Relaxed structures from a DFT study of interstitial H at the coincidence interface of Si-terminated CoSi2(111) with N-terminated WC-type TaN(0001)

They can include metastable forms and reference structures, such as a clean host or a free molecule. Learned potentials proposed many of the starting structures, and made any amorphous part.

A periodic cell (Co35HN48Si70Ta36), relaxed in r2SCAN with the first 45 atoms held:
190
Lattice="9.3964 3.255 0 -7.5171 6.51 0 -0.7754 0.2275 25.0582" pbc="T T T"
Ta 1.243 6.477 20.294
Ta -1.62 7.061 20.345
Ta -4.402 7.584 20.32
Ta 0.317 9.251 20.282
Ta 0.34 1.654 20.4
Ta -2.516 2.176 20.389
Ta 5.021 3.206 20.403
Ta 2.19 3.766 20.399
Ta -0.641 4.386 20.411
Ta -3.502 4.877 20.402
Ta -6.312 5.417 20.385
Ta 4.037 5.917 20.4
N -1.221 1.073 21.616
N 5.325 4.849 21.649
N 1.466 8.096 21.562
N -2.223 3.815 21.657
N -5.101 4.271 21.656
N -0.349 6.086 21.668
N -5.903 7.038 21.727
N -1.121 8.677 21.718
N 3.455 2.626 21.77
N 0.604 3.313 21.799
N 2.375 5.402 21.755
N -3.159 6.54 21.75
Si 0.085 7.573 22.545
Si -4.241 7.507 22.83
Si 1.646 4.193 22.98
Si -0.588 0.895 23.198
Si -2.207 4.074 23.346
Si 5.314 4.475 23.313
Si 3.679 7.435 23.266
Co -2.213 6.383 23.612
Co -6.064 6.495 23.664
Co 6.92 2.899 23.793
Co 3.489 3.047 23.754
Co 1.75 6.306 23.801
Co -0.223 3.015 23.899
Co -4.011 3.235 24.411
Si -0.274 5.268 24.539
Si -4.089 5.486 24.519
Si 1.522 8.485 24.531
Si -2.158 1.924 24.7
Si 1.625 2.029 24.684
Si 3.479 5.184 24.723
Si -2.314 8.387 24.719
Si -1.368 6.013 0.983
Si 2.36 6.035 1.032
Si -5.198 6.054 0.992
Si 0.426 9.238 1.045
Si 0.488 2.761 1.108
Si 4.219 2.777 1.093
Si 6.1 5.906 1.454
Co -3.275 4.894 1.691
Co 0.479 4.944 1.777
Co 2.342 8.206 1.764
Co -1.377 1.613 1.903
Co 2.369 1.657 1.866
Co 4.183 4.906 1.93
Co -1.444 8.144 1.867
Si -1.366 3.842 2.619
Si -3.3 7.043 2.62
Si 0.476 7.1 2.581
Si 4.2 7.129 2.621
Si 0.509 0.571 2.659
Si 2.314 3.822 2.655
Si 6.101 3.768 2.695
Si -3.259 4.89 4.08
Si 0.495 4.904 4.109
Si 2.379 8.184 4.111
Si -1.389 1.613 4.199
Si 2.36 1.649 4.165
Si 4.225 4.9 4.21
Si -1.411 8.152 4.166
Co -1.37 3.791 4.899
Co -3.299 7.048 4.904
Co 0.515 7.085 4.855
Co 4.26 7.104 4.905
Co 0.505 0.562 4.978
Co 2.345 3.807 4.956
Co 6.1 3.808 4.973
Si -1.371 5.99 5.557
Si -3.268 2.73 5.692
Si 4.228 2.716 5.725
Si 2.378 6.002 5.657
Si 0.485 9.238 5.676
Si 0.502 2.712 5.76
Si -5.157 5.983 5.76
Si 0.551 7.109 7.142
Si -1.326 3.749 7.17
Si 2.388 3.78 7.233
Si 6.107 3.797 7.25
Si -3.292 7.105 7.175
Si 4.246 7.057 7.184
Si 0.51 0.55 7.265
Co -1.332 6.019 7.8
Co -3.254 2.739 8.028
Co 2.417 5.978 7.96
Co 0.495 9.239 7.974
Co 4.223 2.694 8.087
Co 0.527 2.707 8.189
Co -5.152 5.953 8.173
Si -3.154 4.939 8.329
Si 0.507 4.958 8.521
Si -1.394 8.114 8.742
Si -1.394 1.594 8.814
Si 4.243 4.866 8.784
Si 2.301 8.087 8.825
Si 2.417 1.604 8.915
Si -1.421 5.84 10.068
Si 2.325 5.842 10.243
Si 0.384 9.178 10.193
Si 6.159 5.764 10.273
Si 0.534 2.269 10.417
Si 4.241 2.639 10.393
Co -3.482 4.804 10.428
Si -5.451 5.992 10.434
Co 0.451 4.473 10.654
Co 4.283 4.894 11.082
Co -1.348 7.977 11.058
Co -1.432 1.44 11.185
Co 1.988 7.917 11.175
Co 2.434 1.508 11.554
Si -1.727 3.808 11.576
Si -3.221 6.709 11.572
Si 4.182 7.124 11.61
Si 0.259 6.426 11.715
Si 6.059 3.666 11.969
Si 2.473 4.027 12.049
Si -7.459 6.598 12.288
H 0.379 3.197 12.444
N 5.295 4.787 13.138
N -1.28 8.766 13.089
N -1.212 1.069 13.162
N 3.239 2.753 13.166
N -6.058 7.106 13.182
N 1.601 8.248 13.16
N -2.146 3.819 13.251
N -5.035 4.283 13.266
N 2.437 5.322 13.305
N -0.291 6.009 13.29
N -3.157 6.498 13.261
N 0.559 3.27 13.443
Ta -2.534 2.161 14.499
Ta 4.931 3.221 14.519
Ta -3.466 4.874 14.523
Ta 4.055 5.918 14.532
Ta 1.268 6.542 14.539
Ta -1.597 7.092 14.505
Ta -4.451 7.599 14.511
Ta 0.273 9.222 14.519
Ta 0.274 1.641 14.631
Ta -0.664 4.392 14.608
Ta -6.255 5.409 14.557
Ta 2.133 3.786 14.666
N -1.297 1.09 16.027
N 3.412 2.694 16.042
N -2.227 3.792 16.021
N -5.031 4.318 16.015
N 5.298 4.865 16.008
N -0.329 6 16.021
N -3.162 6.513 15.992
N -5.974 7.051 16.037
N 1.553 8.146 16.011
N -1.289 8.686 15.996
N 0.58 3.261 16.09
N 2.491 5.428 16.05
Ta 1.232 6.513 17.441
Ta -1.597 7.055 17.434
Ta -4.409 7.585 17.447
Ta 0.287 9.227 17.428
Ta 0.283 1.629 17.489
Ta -2.536 2.173 17.459
Ta 4.988 3.252 17.454
Ta 2.168 3.794 17.499
Ta -0.663 4.348 17.485
Ta -3.474 4.876 17.458
Ta -6.283 5.419 17.454
Ta 4.054 5.959 17.467
N 1.548 8.136 18.846
N -1.267 1.105 18.885
N 3.438 2.706 18.901
N 0.603 3.269 18.928
N -2.222 3.808 18.92
N -5.045 4.328 18.909
N 5.308 4.865 18.913
N 2.491 5.407 18.893
N -0.347 5.979 18.873
N -3.161 6.496 18.88
N -5.979 7.043 18.898
N -1.274 8.677 18.865

A periodic cell (Co35HN48Si70Ta36), relaxed in r2SCAN with the first 45 atoms held:
190
Lattice="9.3964 3.255 0 -7.5171 6.51 0 -0.7754 0.2275 25.0582" pbc="T T T"
Ta 1.243 6.477 20.294
Ta -1.62 7.061 20.345
Ta -4.402 7.584 20.32
Ta 0.317 9.251 20.282
Ta 0.34 1.654 20.4
Ta -2.516 2.176 20.389
Ta 5.021 3.206 20.403
Ta 2.19 3.766 20.399
Ta -0.641 4.386 20.411
Ta -3.502 4.877 20.402
Ta -6.312 5.417 20.385
Ta 4.037 5.917 20.4
N -1.221 1.073 21.616
N 5.325 4.849 21.649
N 1.466 8.096 21.562
N -2.223 3.815 21.657
N -5.101 4.271 21.656
N -0.349 6.086 21.668
N -5.903 7.038 21.727
N -1.121 8.677 21.718
N 3.455 2.626 21.77
N 0.604 3.313 21.799
N 2.375 5.402 21.755
N -3.159 6.54 21.75
Si 0.085 7.573 22.545
Si -4.241 7.507 22.83
Si 1.646 4.193 22.98
Si -0.588 0.895 23.198
Si -2.207 4.074 23.346
Si 5.314 4.475 23.313
Si 3.679 7.435 23.266
Co -2.213 6.383 23.612
Co -6.064 6.495 23.664
Co 6.92 2.899 23.793
Co 3.489 3.047 23.754
Co 1.75 6.306 23.801
Co -0.223 3.015 23.899
Co -4.011 3.235 24.411
Si -0.274 5.268 24.539
Si -4.089 5.486 24.519
Si 1.522 8.485 24.531
Si -2.158 1.924 24.7
Si 1.625 2.029 24.684
Si 3.479 5.184 24.723
Si -2.314 8.387 24.719
Si -1.417 6.032 0.986
Si -5.244 6.069 0.986
Si 2.307 6.051 1.029
Si 0.374 9.26 1.048
Si 0.436 2.784 1.105
Si 4.172 2.791 1.092
Si 6 5.936 1.454
Co -3.335 4.922 1.693
Co 0.415 4.963 1.781
Co 2.285 8.229 1.759
Co -1.46 1.653 1.888
Co 2.307 1.674 1.865
Co 4.107 4.915 1.937
Co -1.5 8.169 1.87
Si 0.423 0.601 2.638
Si -1.448 3.87 2.622
Si -3.366 7.074 2.618
Si 0.415 7.123 2.573
Si 4.122 7.15 2.616
Si 2.235 3.841 2.661
Si 6.023 3.797 2.704
Si -3.388 4.934 4.076
Si 0.364 4.934 4.111
Si 2.26 8.224 4.104
Si -1.537 1.661 4.189
Si 2.231 1.688 4.163
Si 4.088 4.927 4.213
Si -1.529 8.203 4.168
Co 0.392 7.125 4.843
Co 0.348 0.619 4.95
Co -1.53 3.828 4.908
Co -3.421 7.101 4.903
Co 4.138 7.133 4.894
Co 2.199 3.836 4.96
Co 5.961 3.858 4.994
Si -1.5 6.031 5.524
Si 2.246 6.04 5.642
Si 4.083 2.768 5.734
Si -5.31 6.033 5.69
Si 0.346 9.285 5.672
Si 0.331 2.766 5.768
Si 5.975 6.021 5.752
Si 0.37 7.165 7.115
Si -1.573 3.813 7.179
Si 2.19 3.821 7.229
Si 4.068 7.112 7.167
Si -3.533 7.187 7.179
Si 0.274 0.643 7.252
Si 5.911 3.874 7.28
Co -1.572 6.107 7.753
Co 2.255 6.019 7.943
Co -5.404 6.031 8.025
Co 0.285 9.279 7.981
Co 4.011 2.775 8.106
Co 0.274 2.812 8.196
Co 5.918 6.05 8.166
Si -3.416 5.04 8.35
Si 0.295 5.062 8.395
Si 2.122 8.138 8.782
Si -1.611 8.176 8.75
Si -1.604 1.62 8.864
Si 2.16 1.641 8.912
Si 4.02 4.897 8.896
Si -1.659 5.921 10.034
Si 2.1 5.888 10.201
Si 0.226 9.127 10.212
Si -5.534 5.898 10.29
Si 3.987 2.638 10.373
Co -3.546 4.679 10.449
Si 5.86 5.683 10.421
Si 0.28 2.38 10.463
Co 0.149 4.598 10.495
Co -1.599 8.032 11.069
Co -1.63 1.391 11.206
Co 1.919 7.945 11.15
Co 2.18 1.374 11.295
Co 3.861 4.916 11.429
Si -1.763 3.743 11.549
Si 0.065 6.54 11.633
Si -3.414 6.639 11.594
Si 4.09 7.15 11.633
Si 5.928 3.62 12.003
Si 1.541 4.1 12.082
Si -7.427 6.646 12.246
H 3.506 2.761 12.435
N 2.468 5.245 13.143
N 1.622 8.255 13.128
N -1.29 8.744 13.13
N -1.184 1.05 13.156
N -2.122 3.814 13.235
N 5.278 4.746 13.19
N -6.01 7.101 13.175
N 0.694 3.28 13.348
N -5.024 4.295 13.272
N -0.278 6.032 13.251
N -3.158 6.489 13.276
N 3.425 2.679 13.444
Ta -2.496 2.158 14.494
Ta -3.445 4.852 14.526
Ta -6.244 5.409 14.547
Ta 4.07 5.909 14.519
Ta 1.292 6.534 14.5
Ta -1.567 7.067 14.515
Ta 0.306 9.211 14.51
Ta 0.31 1.665 14.586
Ta 5.002 3.216 14.624
Ta -0.611 4.37 14.554
Ta -4.419 7.549 14.579
Ta 2.207 3.775 14.679
N -1.265 1.09 16.012
N -2.192 3.784 16.006
N -5.015 4.309 16.009
N 5.326 4.875 16.026
N 2.516 5.429 16.036
N -0.305 5.978 16
N -3.136 6.488 16.012
N -5.973 7.046 16.043
N 1.569 8.135 15.997
N -1.249 8.664 16.024
N 3.444 2.684 16.082
N 0.614 3.261 16.076
Ta 1.248 6.506 17.429
Ta -1.576 7.042 17.438
Ta 0.308 9.222 17.427
Ta 0.3 1.628 17.477
Ta -2.514 2.171 17.457
Ta 5.01 3.248 17.483
Ta 2.186 3.792 17.502
Ta -0.642 4.34 17.471
Ta -3.457 4.866 17.458
Ta -6.271 5.413 17.451
Ta 4.07 5.957 17.466
Ta -4.397 7.575 17.464
N 1.557 8.131 18.844
N -1.254 1.103 18.883
N 3.446 2.703 18.91
N 0.612 3.267 18.925
N -2.209 3.806 18.918
N -5.038 4.325 18.909
N 5.319 4.867 18.917
N 2.499 5.408 18.892
N -0.334 5.972 18.869
N -3.151 6.489 18.884
N -5.975 7.039 18.899
N -1.259 8.669 18.87

A periodic cell (Co35HN48Si70Ta36), relaxed in r2SCAN with the first 45 atoms held:
190
Lattice="9.3964 3.255 0 -7.5171 6.51 0 -0.7754 0.2275 25.0582" pbc="T T T"
Ta 1.243 6.477 20.294
Ta -1.62 7.061 20.345
Ta -4.402 7.584 20.32
Ta 0.317 9.251 20.282
Ta 0.34 1.654 20.4
Ta -2.516 2.176 20.389
Ta 5.021 3.206 20.403
Ta 2.19 3.766 20.399
Ta -0.641 4.386 20.411
Ta -3.502 4.877 20.402
Ta -6.312 5.417 20.385
Ta 4.037 5.917 20.4
N -1.221 1.073 21.616
N 5.325 4.849 21.649
N 1.466 8.096 21.562
N -2.223 3.815 21.657
N -5.101 4.271 21.656
N -0.349 6.086 21.668
N -5.903 7.038 21.727
N -1.121 8.677 21.718
N 3.455 2.626 21.77
N 0.604 3.313 21.799
N 2.375 5.402 21.755
N -3.159 6.54 21.75
Si 0.085 7.573 22.545
Si -4.241 7.507 22.83
Si 1.646 4.193 22.98
Si -0.588 0.895 23.198
Si -2.207 4.074 23.346
Si 5.314 4.475 23.313
Si 3.679 7.435 23.266
Co -2.213 6.383 23.612
Co -6.064 6.495 23.664
Co 6.92 2.899 23.793
Co 3.489 3.047 23.754
Co 1.75 6.306 23.801
Co -0.223 3.015 23.899
Co -4.011 3.235 24.411
Si -0.274 5.268 24.539
Si -4.089 5.486 24.519
Si 1.522 8.485 24.531
Si -2.158 1.924 24.7
Si 1.625 2.029 24.684
Si 3.479 5.184 24.723
Si -2.314 8.387 24.719
Si -5.249 6.036 0.984
Si -1.419 6.003 0.984
Si 2.302 6.013 1.03
Si 0.37 9.229 1.049
Si 0.435 2.747 1.109
Si 4.169 2.759 1.092
Si 5.997 5.885 1.448
Co -3.338 4.875 1.681
Co 0.409 4.926 1.783
Co 2.28 8.188 1.756
Co -1.461 1.613 1.894
Co 2.304 1.634 1.863
Co 4.099 4.874 1.937
Co -1.506 8.132 1.87
Si 0.419 0.553 2.632
Si -1.454 3.825 2.624
Si -3.37 7.02 2.61
Si 0.406 7.08 2.576
Si 4.118 7.106 2.603
Si 2.228 3.794 2.665
Si 6.016 3.75 2.709
Si -3.392 4.853 4.072
Si 0.35 4.859 4.118
Si 2.241 8.139 4.1
Si -1.554 1.586 4.197
Si 2.22 1.604 4.16
Si 4.078 4.827 4.212
Si -1.543 8.118 4.168
Co 0.366 7.042 4.85
Co 0.328 0.531 4.936
Co -1.535 3.756 4.915
Co -3.428 7.012 4.888
Co 4.126 7.031 4.874
Co 2.188 3.747 4.962
Co 5.949 3.764 5
Si -5.316 5.935 5.641
Si -1.526 5.95 5.586
Si 2.226 5.953 5.618
Si 4.066 2.662 5.739
Si 5.973 5.932 5.737
Si 0.33 9.188 5.687
Si 0.317 2.672 5.765
Si 0.317 7.029 7.127
Si 0.245 0.514 7.234
Si -1.57 3.705 7.197
Si 2.17 3.693 7.234
Si -3.518 7.027 7.169
Si 4.058 6.97 7.154
Si 5.892 3.731 7.285
Co -1.583 5.956 7.849
Co -5.426 5.888 7.928
Co 2.192 5.905 7.897
Co 0.262 9.143 7.999
Co 3.989 2.605 8.111
Co 5.935 5.923 8.118
Co 0.282 2.659 8.178
Si -3.475 4.903 8.412
Si 0.276 4.897 8.513
Si 4.012 4.791 8.744
Si -1.627 8.039 8.797
Si 2.11 8.021 8.751
Si -1.615 1.491 8.861
Si 2.135 1.455 8.873
Si -1.577 5.739 10.128
Si 2.109 5.853 10.147
Si -5.441 5.621 10.189
Si 0.22 8.997 10.246
Si 0.249 2.235 10.434
Si 3.965 2.385 10.417
Si 5.847 5.535 10.386
Co -3.45 4.511 10.511
Co 0.36 4.482 10.654
Co 3.778 4.627 10.986
Co -1.586 7.896 11.117
Co 2.049 1.081 11.208
Co -1.654 1.269 11.215
Co 1.983 7.854 11.159
Si -1.681 3.586 11.571
Si -3.457 6.539 11.564
Si 4.147 6.961 11.646
Si 0.136 6.516 11.652
Si 5.778 3.608 11.996
Si 2.091 3.138 12.074
Si -7.437 6.601 12.244
H 2.433 5.42 12.403
N 1.644 8.26 13.131
N -1.309 8.759 13.136
N -1.178 1.04 13.156
N -2.1 3.791 13.235
N -6.005 7.074 13.175
N 3.348 2.783 13.32
N 0.75 3.298 13.271
N -5.01 4.28 13.261
N 5.328 4.784 13.264
N -0.237 6.033 13.261
N -3.175 6.502 13.251
N 2.518 5.445 13.417
Ta -2.48 2.162 14.503
Ta -0.583 4.378 14.524
Ta -3.416 4.863 14.514
Ta -6.222 5.428 14.548
Ta -1.574 7.085 14.493
Ta -4.41 7.598 14.53
Ta 0.3 9.224 14.511
Ta 0.319 1.677 14.561
Ta 4.963 3.231 14.595
Ta 4.119 5.95 14.588
Ta 1.273 6.579 14.565
Ta 2.193 3.839 14.682
N -1.256 1.099 16.011
N -2.179 3.797 16.004
N -4.996 4.339 16.024
N 5.34 4.872 16.048
N -0.312 5.988 16.004
N -3.136 6.511 15.993
N -5.957 7.068 16.026
N 1.576 8.168 16.018
N -1.26 8.681 16.008
N 3.435 2.707 16.075
N 0.617 3.274 16.067
N 2.52 5.457 16.073
Ta 1.247 6.522 17.445
Ta -1.577 7.053 17.431
Ta 0.309 9.235 17.427
Ta 0.305 1.639 17.469
Ta -2.507 2.18 17.46
Ta 5.01 3.256 17.477
Ta 2.187 3.803 17.504
Ta -0.639 4.35 17.464
Ta -3.448 4.88 17.454
Ta -6.264 5.43 17.453
Ta 4.078 5.97 17.485
Ta -4.393 7.59 17.451
N 1.56 8.142 18.847
N -1.25 1.109 18.882
N 3.445 2.708 18.908
N 0.613 3.272 18.923
N -2.205 3.812 18.916
N -5.034 4.336 18.913
N 5.323 4.87 18.919
N 2.5 5.414 18.898
N -0.337 5.979 18.869
N -3.15 6.497 18.879
N -5.971 7.049 18.896
N -1.26 8.675 18.868

A periodic cell (Co35HN48Si70Ta36), relaxed in r2SCAN with the first 45 atoms held:
190
Lattice="9.3964 3.255 0 -7.5171 6.51 0 -0.7754 0.2275 25.0582" pbc="T T T"
Ta 1.243 6.477 20.294
Ta -1.62 7.061 20.345
Ta -4.402 7.584 20.32
Ta 0.317 9.251 20.282
Ta 0.34 1.654 20.4
Ta -2.516 2.176 20.389
Ta 5.021 3.206 20.403
Ta 2.19 3.766 20.399
Ta -0.641 4.386 20.411
Ta -3.502 4.877 20.402
Ta -6.312 5.417 20.385
Ta 4.037 5.917 20.4
N -1.221 1.073 21.616
N 5.325 4.849 21.649
N 1.466 8.096 21.562
N -2.223 3.815 21.657
N -5.101 4.271 21.656
N -0.349 6.086 21.668
N -5.903 7.038 21.727
N -1.121 8.677 21.718
N 3.455 2.626 21.77
N 0.604 3.313 21.799
N 2.375 5.402 21.755
N -3.159 6.54 21.75
Si 0.085 7.573 22.545
Si -4.241 7.507 22.83
Si 1.646 4.193 22.98
Si -0.588 0.895 23.198
Si -2.207 4.074 23.346
Si 5.314 4.475 23.313
Si 3.679 7.435 23.266
Co -2.213 6.383 23.612
Co -6.064 6.495 23.664
Co 6.92 2.899 23.793
Co 3.489 3.047 23.754
Co 1.75 6.306 23.801
Co -0.223 3.015 23.899
Co -4.011 3.235 24.411
Si -0.274 5.268 24.539
Si -4.089 5.486 24.519
Si 1.522 8.485 24.531
Si -2.158 1.924 24.7
Si 1.625 2.029 24.684
Si 3.479 5.184 24.723
Si -2.314 8.387 24.719
Si -1.377 6.02 0.985
Si 2.35 6.042 1.033
Si -5.206 6.061 0.992
Si 0.417 9.246 1.047
Si 0.477 2.77 1.108
Si 4.21 2.784 1.094
Si 6.08 5.917 1.456
Co -3.285 4.905 1.695
Co 0.466 4.952 1.78
Co 2.333 8.215 1.766
Co -1.393 1.625 1.903
Co 2.355 1.666 1.867
Co 4.168 4.912 1.935
Co -1.455 8.155 1.869
Si -1.382 3.851 2.626
Si -3.314 7.056 2.622
Si 0.465 7.11 2.578
Si 4.186 7.138 2.627
Si 0.492 0.583 2.662
Si 2.298 3.831 2.662
Si 6.086 3.781 2.704
Si -3.283 4.907 4.084
Si 0.47 4.916 4.112
Si 2.36 8.202 4.114
Si -1.417 1.63 4.201
Si 2.333 1.666 4.166
Si 4.197 4.916 4.216
Si -1.434 8.175 4.169
Co 0.493 7.104 4.849
Co -1.401 3.803 4.911
Co -3.325 7.071 4.907
Co 4.241 7.121 4.914
Co 0.476 0.584 4.984
Co 2.314 3.819 4.966
Co 6.072 3.832 4.989
Si -1.396 6.01 5.537
Si 4.2 2.739 5.736
Si 2.354 6.019 5.653
Si 6.099 6.002 5.729
Si 0.457 9.258 5.68
Si 0.469 2.73 5.781
Si -5.188 6.005 5.76
Si 0.52 7.135 7.131
Si -1.377 3.758 7.184
Si 2.349 3.797 7.243
Si -3.341 7.142 7.177
Si 4.209 7.08 7.193
Si 0.467 0.585 7.28
Si 6.072 3.834 7.271
Co -1.376 6.047 7.769
Co 2.383 6.001 7.953
Co 0.458 9.259 7.981
Co 4.184 2.726 8.106
Co -3.307 2.768 8.102
Co 0.477 2.739 8.233
Co -5.195 5.982 8.167
Si -3.196 4.982 8.314
Si 0.464 4.994 8.473
Si -1.419 8.125 8.723
Si -1.441 1.607 8.85
Si 4.19 4.893 8.817
Si 2.267 8.104 8.823
Si 2.355 1.621 8.949
Si -1.476 5.849 10.044
Si 2.234 5.869 10.231
Si 0.358 9.154 10.204
Si 4.236 2.54 10.371
Co -3.495 4.761 10.407
Si 6.038 5.733 10.351
Si -5.473 5.966 10.428
Si 0.48 2.313 10.511
Co 0.354 4.518 10.59
H 3.193 3.701 10.968
Co -1.414 7.988 11.058
Co -1.5 1.421 11.19
Co 4.123 4.899 11.217
Co 1.982 7.921 11.18
Co 2.395 1.434 11.565
Si -1.703 3.768 11.568
Si -3.247 6.652 11.581
Si 4.176 7.118 11.621
Si 0.203 6.453 11.685
Si 6.03 3.641 11.978
Si 1.863 3.863 12.24
Si -7.457 6.617 12.266
N 5.281 4.763 13.146
N -1.284 8.752 13.099
N -1.211 1.057 13.163
N 3.204 2.72 13.195
N -2.145 3.816 13.24
N -6.057 7.091 13.19
N 1.601 8.252 13.158
N -5.033 4.286 13.272
N 2.414 5.28 13.275
N -0.295 6.019 13.276
N -3.153 6.476 13.27
N 0.64 3.301 13.393
Ta -2.529 2.157 14.492
Ta 4.924 3.207 14.52
Ta -3.465 4.86 14.526
Ta 4.052 5.905 14.518
Ta 1.273 6.542 14.52
Ta -1.593 7.082 14.508
Ta -4.449 7.589 14.514
Ta 0.276 9.218 14.516
Ta 0.28 1.669 14.6
Ta -0.641 4.372 14.569
Ta -6.256 5.407 14.556
Ta 2.162 3.781 14.721
N -1.289 1.091 16.015
N -2.216 3.787 16.01
N -5.029 4.312 16.012
N 5.298 4.862 16.003
N -0.325 5.985 16.007
N -3.157 6.501 15.993
N -5.979 7.055 16.032
N 1.555 8.143 16.005
N -1.286 8.681 15.996
N 3.424 2.68 16.06
N 0.588 3.26 16.1
N 2.498 5.435 16.057
Ta 1.233 6.511 17.438
Ta -1.593 7.049 17.431
Ta -4.407 7.578 17.45
Ta 0.29 9.225 17.424
Ta 0.285 1.627 17.483
Ta -2.532 2.17 17.453
Ta 4.994 3.249 17.457
Ta 2.173 3.792 17.512
Ta -0.66 4.344 17.479
Ta -3.47 4.871 17.456
Ta -6.282 5.417 17.451
Ta 4.059 5.958 17.466
N 1.549 8.135 18.844
N -1.266 1.104 18.883
N 3.442 2.702 18.905
N 0.603 3.268 18.93
N -2.219 3.806 18.918
N -5.044 4.327 18.909
N 5.31 4.864 18.912
N 2.493 5.41 18.896
N -0.344 5.977 18.871
N -3.158 6.493 18.88
N -5.979 7.042 18.897
N -1.271 8.674 18.865

A periodic cell (Co35HN48Si70Ta36), relaxed in r2SCAN with the first 45 atoms held:
190
Lattice="9.3964 3.255 0 -7.5171 6.51 0 -0.7754 0.2275 25.0582" pbc="T T T"
Ta 1.243 6.477 20.294
Ta -1.62 7.061 20.345
Ta -4.402 7.584 20.32
Ta 0.317 9.251 20.282
Ta 0.34 1.654 20.4
Ta -2.516 2.176 20.389
Ta 5.021 3.206 20.403
Ta 2.19 3.766 20.399
Ta -0.641 4.386 20.411
Ta -3.502 4.877 20.402
Ta -6.312 5.417 20.385
Ta 4.037 5.917 20.4
N -1.221 1.073 21.616
N 5.325 4.849 21.649
N 1.466 8.096 21.562
N -2.223 3.815 21.657
N -5.101 4.271 21.656
N -0.349 6.086 21.668
N -5.903 7.038 21.727
N -1.121 8.677 21.718
N 3.455 2.626 21.77
N 0.604 3.313 21.799
N 2.375 5.402 21.755
N -3.159 6.54 21.75
Si 0.085 7.573 22.545
Si -4.241 7.507 22.83
Si 1.646 4.193 22.98
Si -0.588 0.895 23.198
Si -2.207 4.074 23.346
Si 5.314 4.475 23.313
Si 3.679 7.435 23.266
Co -2.213 6.383 23.612
Co -6.064 6.495 23.664
Co 6.92 2.899 23.793
Co 3.489 3.047 23.754
Co 1.75 6.306 23.801
Co -0.223 3.015 23.899
Co -4.011 3.235 24.411
Si -0.274 5.268 24.539
Si -4.089 5.486 24.519
Si 1.522 8.485 24.531
Si -2.158 1.924 24.7
Si 1.625 2.029 24.684
Si 3.479 5.184 24.723
Si -2.314 8.387 24.719
Si -1.389 6.027 0.986
Si 2.335 6.048 1.033
Si -5.218 6.065 0.992
Si 0.403 9.254 1.048
Si 0.463 2.777 1.108
Si 4.197 2.789 1.095
Si 6.052 5.928 1.457
Co -3.3 4.915 1.699
Co 0.449 4.958 1.784
Co 2.317 8.223 1.767
Co -1.416 1.637 1.901
Co 2.339 1.672 1.868
Co 4.146 4.916 1.939
Co -1.469 8.164 1.871
Si -1.405 3.859 2.633
Si -3.33 7.068 2.624
Si 0.449 7.118 2.58
Si 4.166 7.147 2.628
Si 0.468 0.594 2.659
Si 2.277 3.837 2.667
Si 6.064 3.791 2.708
Si -3.317 4.924 4.087
Si 0.434 4.924 4.117
Si 2.328 8.218 4.116
Si -1.459 1.644 4.2
Si 2.298 1.681 4.168
Si 4.161 4.928 4.221
Si -1.463 8.193 4.172
Co -1.445 3.811 4.925
Co -3.357 7.093 4.909
Co 0.462 7.114 4.851
Co 4.208 7.136 4.912
Co 0.433 0.606 4.981
Co 2.276 3.831 4.973
Co 6.034 3.847 4.998
Si -1.431 6.024 5.525
Si -5.228 6.026 5.746
Si 2.321 6.034 5.662
Si 0.421 9.272 5.683
Si 0.424 2.75 5.789
Si 4.161 2.758 5.75
Si 6.053 6.013 5.752
Si 0.479 7.153 7.134
Si -1.442 3.776 7.201
Si 2.296 3.816 7.246
Si 4.159 7.107 7.189
Si -3.401 7.171 7.184
Si 0.405 0.614 7.282
Si 6.017 3.853 7.283
Co -1.439 6.076 7.749
Co 2.349 6.016 7.963
Co 0.403 9.269 7.985
Co 4.121 2.756 8.131
Co -5.259 6.015 8.133
Co 6.013 6.033 8.15
Co 0.412 2.771 8.258
Si -3.262 5.009 8.329
Si 0.41 5.03 8.457
Si -1.494 8.151 8.739
Si 2.23 8.121 8.822
Si -1.502 1.61 8.859
Si 4.109 4.888 8.895
Si 2.303 1.644 8.956
Si -1.538 5.891 10.012
Si 0.315 9.13 10.211
Si 2.203 5.834 10.251
Si 4.126 2.678 10.429
Co -3.498 4.724 10.43
Si 5.955 5.697 10.385
Si -5.467 6.002 10.397
Si 0.432 2.301 10.514
Co 0.288 4.529 10.593
Co -1.486 7.993 11.048
Co -1.548 1.403 11.189
Co 1.996 7.931 11.164
Co 4.038 4.938 11.422
Co 2.419 1.531 11.528
Si -1.767 3.717 11.561
Si -3.283 6.645 11.587
Si 4.149 7.18 11.634
Si 0.178 6.539 11.659
Si 5.979 3.623 11.972
H -0.26 4.494 11.956
Si 1.889 3.804 12.181
Si -7.466 6.622 12.272
N 1.607 8.249 13.147
N -1.296 8.743 13.095
N -1.208 1.055 13.173
N 3.231 2.692 13.219
N -2.139 3.807 13.249
N 5.286 4.764 13.15
N 2.472 5.253 13.199
N -6.061 7.086 13.188
N -5.021 4.304 13.284
N -0.28 6.045 13.261
N -3.156 6.465 13.275
N 0.668 3.286 13.387
Ta -2.518 2.151 14.5
Ta 4.934 3.204 14.531
Ta -3.453 4.854 14.534
Ta 4.062 5.903 14.515
Ta 1.284 6.533 14.507
Ta -1.587 7.076 14.509
Ta -4.44 7.582 14.519
Ta 0.278 9.21 14.515
Ta 0.289 1.664 14.602
Ta -0.625 4.369 14.564
Ta -6.252 5.407 14.558
Ta 2.177 3.781 14.701
N -1.283 1.087 16.015
N -2.205 3.783 16.012
N -5.022 4.311 16.013
N 5.305 4.861 16.006
N 2.508 5.434 16.045
N -0.316 5.984 16.001
N -3.15 6.497 15.998
N -5.975 7.052 16.034
N 1.559 8.137 16
N -1.28 8.677 15.998
N 3.428 2.679 16.059
N 0.6 3.259 16.091
Ta 1.239 6.509 17.432
Ta -1.587 7.046 17.431
Ta 0.294 9.222 17.424
Ta 0.29 1.626 17.482
Ta -2.526 2.168 17.455
Ta 4.998 3.247 17.459
Ta 2.178 3.792 17.506
Ta -0.653 4.342 17.476
Ta -3.465 4.869 17.458
Ta -6.278 5.415 17.452
Ta 4.063 5.957 17.465
Ta -4.403 7.577 17.451
N 1.551 8.133 18.843
N -1.262 1.102 18.883
N 3.443 2.702 18.905
N 0.606 3.267 18.927
N -2.215 3.805 18.918
N -5.042 4.326 18.909
N 5.313 4.864 18.912
N 2.495 5.409 18.893
N -0.341 5.975 18.87
N -3.156 6.492 18.88
N -5.977 7.041 18.898
N -1.268 8.672 18.865
